Relaxed crystal structures

K2TeS3 (P21/c), relaxed in r2SCAN+rVV10:
{"group": "P2_1/c", "cell": {"a": 6.307, "b": 8.934, "c": 14.556, "beta": 115.56}, "sites": [["K", "4e", 0.0077, 0.1067, 0.2467], ["K", "4e", 0.3362, 0.6308, 0.5839], ["Te", "4e", 0.286, 0.1741, 0.5799], ["S", "4e", 0.0756, 0.635, 0.9129], ["S", "4e", 0.1853, 0.1645, 0.9381], ["S", "4e", 0.4786, 0.1605, 0.2186]]}
